Relaxed surfaces of Fe12SiB5 (Immm)

Miller indices refer to the conventional cell with roughly a = 6.6 Å, b = 6.8 Å, c = 7.5 Å. A slab's termination, or an adsorbate's site, needn't be the most stable one. Unless it was free, the lattice is the bulk crystal's, which may come from another functional.

A (111) slab (25 B, 60 Fe and 5 Si atoms, net moment 115.3 μB), relaxed in RPBE:
90
Lattice="9.564 0 0 4.6123 8.9958 0 0 0 23.3495" pbc="T T F"
B 1.761 2.367 7.095
B 7.438 1.134 7.207
Fe 10.985 8.419 7.277
Fe 6.832 6.828 7.376
Fe 3.416 3.682 7.515
Fe 10.552 4.259 7.487
Fe 5.729 4.383 7.535
Si 9.532 6.473 7.506
Fe 9.25 2.05 7.595
Fe 1.626 0.402 7.679
B 3.25 1.661 7.694
Fe 13.437 8.449 7.673
Fe 5.401 1.794 7.831
B 7.27 2.757 7.847
B 4.635 6.401 7.805
Fe 8.63 8.736 8.043
Fe 8.164 4.602 8.095
Fe 12.091 6.246 8.061
B 6.547 5.528 9.124
Fe 1.639 2.572 9.153
B 2.485 4.432 9.174
Fe 7.228 0.957 9.288
Fe 5.759 7.506 9.362
Fe 8.179 6.829 9.548
Fe 10.523 7.635 9.501
Si 9.754 0.684 9.639
Fe 4.399 5.223 9.553
B 5.03 0.646 9.728
Fe 4.023 2.641 9.726
Fe 6.408 3.5 9.713
Fe 10.104 5.105 9.807
Fe 8.824 2.933 9.931
Fe 2.746 0.447 10.06
B 12.038 5.949 10.143
Fe 12.957 7.786 10.128
B 7.939 4.847 10.19
B 11.338 8.772 11.107
Fe 6.343 5.818 11.174
B 7.254 7.648 11.19
Fe 2.38 4.151 11.278
Fe 5.924 1.715 11.421
Fe 1.124 1.895 11.536
Fe 8.339 1.054 11.578
Fe 9.182 8.493 11.555
Si 4.952 3.918 11.675
B 9.734 3.918 11.675
Fe 8.779 5.941 11.813
Fe 11.128 6.783 11.772
Fe 5.334 8.339 11.795
Fe 3.98 6.121 11.929
Fe 7.524 3.686 12.071
B 2.649 0.188 12.159
Fe 3.561 2.018 12.176
B 12.741 8.061 12.243
Fe 6.51 0.051 13.221
B 7.43 1.887 13.207
B 1.965 2.989 13.159
Fe 7.158 7.389 13.289
Fe 10.643 4.903 13.419
Fe 9.364 2.731 13.543
Fe 3.495 4.336 13.637
Fe 5.881 5.195 13.624
B 4.874 7.19 13.621
Si 9.713 7.152 13.71
Fe 8.944 0.201 13.848
Fe 1.724 1.007 13.801
Fe 5.505 2.614 13.797
Fe 4.144 0.33 13.988
Fe 12.24 6.879 14.061
B 3.356 2.309 14.225
B 7.418 3.404 14.175
Fe 8.264 5.264 14.196
Fe 7.377 1.591 15.288
Fe 1.74 3.234 15.255
Fe 5.885 8.096 15.307
B 5.268 1.435 15.545
B 2.633 5.08 15.503
Fe 4.502 6.043 15.518
B 6.653 6.175 15.655
Fe 8.278 7.434 15.67
Fe 10.643 8.384 15.676
Si 9.935 1.363 15.843
Fe 4.174 3.453 15.814
Fe 6.488 4.154 15.835
Fe 10.218 5.786 15.754
Fe 8.915 3.577 15.862
Fe 3.072 1.009 15.973
B 12.03 6.702 16.143
Fe 13.094 8.413 16.072
B 8.143 5.47 16.255

A (111) slab with H added as an adsorbate (25 B, 60 Fe, 1 H and 5 Si atoms, net moment 114.5 μB), relaxed in RPBE with the first 46 atoms held:
91
Lattice="9.564 0 0 4.6123 8.9958 0 0 0 23.3495" pbc="T T F"
B 1.761 2.367 5.845
B 7.438 1.134 5.957
Fe 10.985 8.419 6.027
Fe 6.832 6.828 6.126
Fe 10.552 4.259 6.237
Fe 9.25 2.05 6.345
Fe 3.416 3.682 6.265
Fe 5.729 4.383 6.285
Si 9.532 6.473 6.256
Fe 1.626 0.402 6.429
B 3.25 1.661 6.444
Fe 13.437 8.449 6.423
Fe 5.401 1.794 6.581
B 7.27 2.757 6.597
B 4.635 6.401 6.555
Fe 8.164 4.602 6.845
Fe 12.091 6.246 6.811
Fe 8.63 8.736 6.793
Fe 1.639 2.572 7.903
B 2.485 4.432 7.924
B 6.547 5.528 7.874
Fe 7.228 0.957 8.038
Fe 5.759 7.506 8.112
Fe 4.399 5.223 8.303
Fe 8.179 6.829 8.298
Fe 10.523 7.635 8.251
Si 9.754 0.684 8.389
B 5.03 0.646 8.478
Fe 4.023 2.641 8.476
Fe 6.408 3.5 8.463
Fe 10.104 5.105 8.557
Fe 8.824 2.933 8.681
Fe 2.746 0.447 8.81
B 7.939 4.847 8.94
B 12.038 5.949 8.893
Fe 12.957 7.786 8.878
Fe 6.343 5.818 9.924
B 7.254 7.648 9.94
B 11.338 8.772 9.857
Fe 2.38 4.151 10.028
Fe 5.924 1.715 10.171
Fe 8.339 1.054 10.328
Fe 1.124 1.895 10.286
Fe 9.182 8.493 10.305
Si 4.952 3.918 10.425
B 9.734 3.918 10.425
Fe 11.125 6.781 10.522
Fe 5.335 8.333 10.548
Fe 8.779 5.94 10.563
Fe 3.977 6.122 10.679
Fe 7.528 3.686 10.817
B 2.648 0.188 10.909
Fe 3.559 2.02 10.921
B 12.735 8.064 10.987
B 1.961 2.993 11.906
Fe 6.509 0.053 11.983
B 7.429 1.886 11.95
Fe 7.16 7.393 12.044
Fe 10.648 4.911 12.207
Fe 9.364 2.726 12.288
Fe 3.497 4.334 12.381
Fe 5.885 5.189 12.358
B 4.886 7.183 12.376
Fe 5.506 2.615 12.541
Si 9.704 7.156 12.454
Fe 8.955 0.197 12.59
Fe 1.728 1.006 12.553
Fe 4.15 0.339 12.731
Fe 12.238 6.888 12.807
B 7.42 3.401 12.917
Fe 8.273 5.256 12.934
B 3.353 2.314 12.969
Fe 7.391 1.585 14.027
Fe 1.738 3.234 14.006
Fe 5.899 8.097 14.066
B 2.62 5.086 14.223
Fe 4.511 6.027 14.236
B 5.292 1.455 14.293
B 6.636 6.154 14.381
Fe 8.253 7.403 14.43
Fe 10.645 8.392 14.434
Si 9.943 1.359 14.594
Fe 4.166 3.457 14.562
Fe 8.918 3.569 14.603
Fe 6.48 4.124 14.575
Fe 10.216 5.819 14.575
Fe 3.096 1.01 14.72
Fe 13.112 8.414 14.81
B 12.089 6.7 14.876
B 8.106 5.429 14.983
H 9.648 7.353 15.446

A (111) slab with H added as an adsorbate (25 B, 60 Fe, 1 H and 5 Si atoms, net moment 115.2 μB), relaxed in RPBE with the first 46 atoms held:
91
Lattice="9.564 0 0 4.6123 8.9958 0 0 0 23.3495" pbc="T T F"
B 1.761 2.367 5.845
B 7.438 1.134 5.957
Fe 10.985 8.419 6.027
Fe 6.832 6.828 6.126
Fe 10.552 4.259 6.237
Fe 9.25 2.05 6.345
Fe 3.416 3.682 6.265
Fe 5.729 4.383 6.285
Si 9.532 6.473 6.256
Fe 1.626 0.402 6.429
B 3.25 1.661 6.444
Fe 13.437 8.449 6.423
Fe 5.401 1.794 6.581
B 7.27 2.757 6.597
B 4.635 6.401 6.555
Fe 8.164 4.602 6.845
Fe 12.091 6.246 6.811
Fe 8.63 8.736 6.793
Fe 1.639 2.572 7.903
B 2.485 4.432 7.924
B 6.547 5.528 7.874
Fe 7.228 0.957 8.038
Fe 5.759 7.506 8.112
Fe 4.399 5.223 8.303
Fe 8.179 6.829 8.298
Fe 10.523 7.635 8.251
Si 9.754 0.684 8.389
B 5.03 0.646 8.478
Fe 4.023 2.641 8.476
Fe 6.408 3.5 8.463
Fe 10.104 5.105 8.557
Fe 8.824 2.933 8.681
Fe 2.746 0.447 8.81
B 7.939 4.847 8.94
B 12.038 5.949 8.893
Fe 12.957 7.786 8.878
Fe 6.343 5.818 9.924
B 7.254 7.648 9.94
B 11.338 8.772 9.857
Fe 2.38 4.151 10.028
Fe 5.924 1.715 10.171
Fe 8.339 1.054 10.328
Fe 1.124 1.895 10.286
Fe 9.182 8.493 10.305
Si 4.952 3.918 10.425
B 9.734 3.918 10.425
Fe 11.125 6.781 10.52
Fe 5.335 8.339 10.538
Fe 8.775 5.947 10.563
Fe 3.979 6.118 10.68
Fe 7.519 3.685 10.821
B 2.651 0.188 10.907
Fe 3.565 2.013 10.926
B 12.741 8.059 10.983
B 1.964 2.989 11.909
Fe 6.515 0.047 11.959
B 7.425 1.886 11.956
Fe 7.161 7.402 12.042
Fe 10.649 4.907 12.172
Fe 9.359 2.732 12.285
Fe 3.506 4.317 12.404
Fe 5.882 5.203 12.368
B 4.884 7.186 12.362
Fe 1.728 1.007 12.549
Si 9.709 7.159 12.459
Fe 8.946 0.19 12.591
Fe 5.503 2.599 12.568
Fe 4.17 0.346 12.785
Fe 12.246 6.876 12.804
B 7.413 3.406 12.923
Fe 8.263 5.271 12.943
B 3.353 2.31 12.982
Fe 7.398 1.588 14.033
Fe 1.714 3.235 14.005
Fe 5.865 8.081 14.058
B 2.617 5.081 14.231
Fe 4.495 6.031 14.268
B 5.277 1.462 14.362
B 6.643 6.175 14.407
Fe 8.264 7.445 14.419
Fe 10.678 8.388 14.396
Fe 10.211 5.799 14.503
Si 9.904 1.356 14.589
Fe 4.123 3.481 14.594
Fe 8.903 3.582 14.603
Fe 6.472 4.151 14.583
Fe 2.89 1.006 14.715
Fe 13.092 8.402 14.826
B 12.031 6.695 14.89
B 8.135 5.472 14.999
H 4.563 1.883 15.427

A (111) slab with H added as an adsorbate (25 B, 60 Fe, 1 H and 5 Si atoms, net moment 114.7 μB), relaxed in RPBE with the first 46 atoms held:
91
Lattice="9.564 0 0 4.6123 8.9958 0 0 0 23.3495" pbc="T T F"
B 1.761 2.367 5.845
B 7.438 1.134 5.957
Fe 10.985 8.419 6.027
Fe 6.832 6.828 6.126
Fe 10.552 4.259 6.237
Fe 9.25 2.05 6.345
Fe 3.416 3.682 6.265
Fe 5.729 4.383 6.285
Si 9.532 6.473 6.256
Fe 1.626 0.402 6.429
B 3.25 1.661 6.444
Fe 13.437 8.449 6.423
Fe 5.401 1.794 6.581
B 7.27 2.757 6.597
B 4.635 6.401 6.555
Fe 8.164 4.602 6.845
Fe 12.091 6.246 6.811
Fe 8.63 8.736 6.793
Fe 1.639 2.572 7.903
B 2.485 4.432 7.924
B 6.547 5.528 7.874
Fe 7.228 0.957 8.038
Fe 5.759 7.506 8.112
Fe 4.399 5.223 8.303
Fe 8.179 6.829 8.298
Fe 10.523 7.635 8.251
Si 9.754 0.684 8.389
B 5.03 0.646 8.478
Fe 4.023 2.641 8.476
Fe 6.408 3.5 8.463
Fe 10.104 5.105 8.557
Fe 8.824 2.933 8.681
Fe 2.746 0.447 8.81
B 7.939 4.847 8.94
B 12.038 5.949 8.893
Fe 12.957 7.786 8.878
Fe 6.343 5.818 9.924
B 7.254 7.648 9.94
B 11.338 8.772 9.857
Fe 2.38 4.151 10.028
Fe 5.924 1.715 10.171
Fe 8.339 1.054 10.328
Fe 1.124 1.895 10.286
Fe 9.182 8.493 10.305
Si 4.952 3.918 10.425
B 9.734 3.918 10.425
Fe 11.133 6.793 10.527
Fe 5.333 8.331 10.542
Fe 8.775 5.938 10.566
Fe 3.975 6.12 10.677
Fe 7.524 3.689 10.822
B 2.648 0.184 10.907
Fe 3.569 2.013 10.933
B 12.735 8.066 10.999
B 1.979 2.987 11.913
Fe 6.493 0.074 12.007
B 7.446 1.899 11.955
Fe 7.152 7.378 12.043
Fe 10.659 4.895 12.157
Fe 9.368 2.74 12.289
Fe 5.892 5.207 12.344
Fe 3.517 4.312 12.396
B 4.87 7.179 12.368
Fe 1.71 1.016 12.531
Si 9.723 7.137 12.459
Fe 8.95 0.197 12.596
Fe 5.516 2.607 12.553
Fe 4.114 0.303 12.742
Fe 12.263 6.862 12.813
B 7.417 3.412 12.943
Fe 8.278 5.258 12.946
B 3.368 2.295 12.999
B 5.437 1.195 14.033
Fe 7.436 1.587 14.033
Fe 1.745 3.225 14
Fe 5.899 8.105 14.047
B 2.648 5.055 14.242
Fe 4.528 6.014 14.272
B 6.702 6.197 14.322
Fe 8.316 7.452 14.429
Fe 10.703 8.267 14.428
Fe 10.245 5.754 14.503
Si 9.928 1.364 14.607
Fe 4.198 3.466 14.601
Fe 8.923 3.582 14.623
Fe 6.516 4.214 14.602
Fe 2.935 0.991 14.715
Fe 13.121 8.387 14.828
B 12.066 6.666 14.903
B 8.174 5.487 14.998
H 5.33 4.006 15.769

A (111) slab with H added as an adsorbate (25 B, 60 Fe, 1 H and 5 Si atoms, net moment 114.8 μB), relaxed in RPBE with the first 46 atoms held:
91
Lattice="9.564 0 0 4.6123 8.9958 0 0 0 23.3495" pbc="T T F"
B 1.761 2.367 5.845
B 7.438 1.134 5.957
Fe 10.985 8.419 6.027
Fe 6.832 6.828 6.126
Fe 10.552 4.259 6.237
Fe 9.25 2.05 6.345
Fe 3.416 3.682 6.265
Fe 5.729 4.383 6.285
Si 9.532 6.473 6.256
Fe 1.626 0.402 6.429
B 3.25 1.661 6.444
Fe 13.437 8.449 6.423
Fe 5.401 1.794 6.581
B 7.27 2.757 6.597
B 4.635 6.401 6.555
Fe 8.164 4.602 6.845
Fe 12.091 6.246 6.811
Fe 8.63 8.736 6.793
Fe 1.639 2.572 7.903
B 2.485 4.432 7.924
B 6.547 5.528 7.874
Fe 7.228 0.957 8.038
Fe 5.759 7.506 8.112
Fe 4.399 5.223 8.303
Fe 8.179 6.829 8.298
Fe 10.523 7.635 8.251
Si 9.754 0.684 8.389
B 5.03 0.646 8.478
Fe 4.023 2.641 8.476
Fe 6.408 3.5 8.463
Fe 10.104 5.105 8.557
Fe 8.824 2.933 8.681
Fe 2.746 0.447 8.81
B 7.939 4.847 8.94
B 12.038 5.949 8.893
Fe 12.957 7.786 8.878
Fe 6.343 5.818 9.924
B 7.254 7.648 9.94
B 11.338 8.772 9.857
Fe 2.38 4.151 10.028
Fe 5.924 1.715 10.171
Fe 8.339 1.054 10.328
Fe 1.124 1.895 10.286
Fe 9.182 8.493 10.305
Si 4.952 3.918 10.425
B 9.734 3.918 10.425
Fe 11.124 6.787 10.526
Fe 8.779 5.946 10.569
Fe 5.335 8.333 10.55
Fe 3.983 6.123 10.681
Fe 7.523 3.685 10.815
B 2.626 0.199 10.898
Fe 3.544 2.047 10.916
B 12.742 8.06 10.984
B 1.966 3 11.916
Fe 6.523 0.052 11.998
B 7.433 1.892 11.964
Fe 7.137 7.377 12.046
Fe 10.644 4.918 12.198
Fe 9.374 2.743 12.282
Fe 3.492 4.356 12.376
Fe 5.88 5.166 12.381
B 4.867 7.18 12.381
Si 9.722 7.162 12.49
Fe 8.979 0.217 12.563
Fe 4.106 0.322 12.575
Fe 1.754 1.016 12.602
Fe 5.49 2.559 12.605
Fe 12.239 6.91 12.824
B 7.424 3.43 12.906
Fe 8.262 5.282 12.95
B 3.354 2.336 12.986
Fe 7.485 1.653 14.046
Fe 1.748 3.254 14.018
Fe 5.886 8.116 14.062
B 2.629 5.123 14.23
Fe 4.521 6.056 14.253
B 6.655 6.15 14.372
Fe 8.258 7.453 14.419
Fe 10.232 5.841 14.525
Fe 10.584 8.628 14.464
Si 9.926 1.394 14.575
Fe 4.162 3.546 14.577
Fe 8.96 3.622 14.606
Fe 6.515 4.069 14.612
Fe 3.666 1.128 14.727
B 5.621 1.954 14.743
Fe 13.087 8.449 14.794
B 12.05 6.748 14.887
B 8.14 5.482 15.002
H 9.016 8.613 15.429

A (111) slab (25 B, 60 Fe and 5 Si atoms, net moment 115.2 μB), relaxed in RPBE with the first 46 atoms held:
90
Lattice="9.564 0 0 4.6123 8.9958 0 0 0 23.3495" pbc="T T F"
B 1.761 2.367 5.845
B 7.438 1.134 5.957
Fe 10.985 8.419 6.027
Fe 6.832 6.828 6.126
Fe 10.552 4.259 6.237
Fe 9.25 2.05 6.345
Fe 3.416 3.682 6.265
Fe 5.729 4.383 6.285
Si 9.532 6.473 6.256
Fe 1.626 0.402 6.429
B 3.25 1.661 6.444
Fe 13.437 8.449 6.423
Fe 5.401 1.794 6.581
B 7.27 2.757 6.597
B 4.635 6.401 6.555
Fe 8.164 4.602 6.845
Fe 12.091 6.246 6.811
Fe 8.63 8.736 6.793
Fe 1.639 2.572 7.903
B 2.485 4.432 7.924
B 6.547 5.528 7.874
Fe 7.228 0.957 8.038
Fe 5.759 7.506 8.112
Fe 4.399 5.223 8.303
Fe 8.179 6.829 8.298
Fe 10.523 7.635 8.251
Si 9.754 0.684 8.389
B 5.03 0.646 8.478
Fe 4.023 2.641 8.476
Fe 6.408 3.5 8.463
Fe 10.104 5.105 8.557
Fe 8.824 2.933 8.681
Fe 2.746 0.447 8.81
B 7.939 4.847 8.94
B 12.038 5.949 8.893
Fe 12.957 7.786 8.878
Fe 6.343 5.818 9.924
B 7.254 7.648 9.94
B 11.338 8.772 9.857
Fe 2.38 4.151 10.028
Fe 5.924 1.715 10.171
Fe 8.339 1.054 10.328
Fe 1.124 1.895 10.286
Fe 9.182 8.493 10.305
Si 4.952 3.918 10.425
B 9.734 3.918 10.425
Fe 11.127 6.785 10.523
Fe 8.78 5.943 10.565
Fe 5.335 8.337 10.55
Fe 3.986 6.124 10.678
Fe 7.522 3.682 10.818
B 2.632 0.197 10.903
Fe 3.549 2.039 10.919
B 12.743 8.061 10.981
B 1.967 2.999 11.913
Fe 6.522 0.051 11.985
B 7.432 1.888 11.969
Fe 7.143 7.372 12.043
Fe 10.643 4.917 12.187
Fe 9.373 2.74 12.284
Fe 3.491 4.359 12.38
Fe 5.883 5.162 12.389
B 4.876 7.176 12.384
Si 9.723 7.16 12.476
Fe 8.975 0.211 12.57
Fe 4.104 0.314 12.607
Fe 1.754 1.019 12.599
Fe 5.49 2.565 12.604
Fe 12.248 6.905 12.813
B 7.423 3.422 12.912
B 3.353 2.339 12.98
Fe 8.259 5.277 12.953
Fe 1.741 3.267 14.01
Fe 7.476 1.646 14.052
Fe 5.888 8.109 14.057
B 12.181 5.129 14.234
Fe 4.512 6.056 14.262
B 6.649 6.15 14.393
Fe 8.263 7.47 14.418
Fe 10.609 8.571 14.427
Fe 10.217 5.855 14.511
Si 9.942 1.389 14.578
Fe 4.154 3.54 14.583
Fe 8.954 3.617 14.608
Fe 6.505 4.064 14.619
Fe 3.606 1.121 14.728
B 5.58 1.863 14.71
Fe 13.098 8.447 14.804
B 12.031 6.76 14.881
B 8.143 5.487 15.005
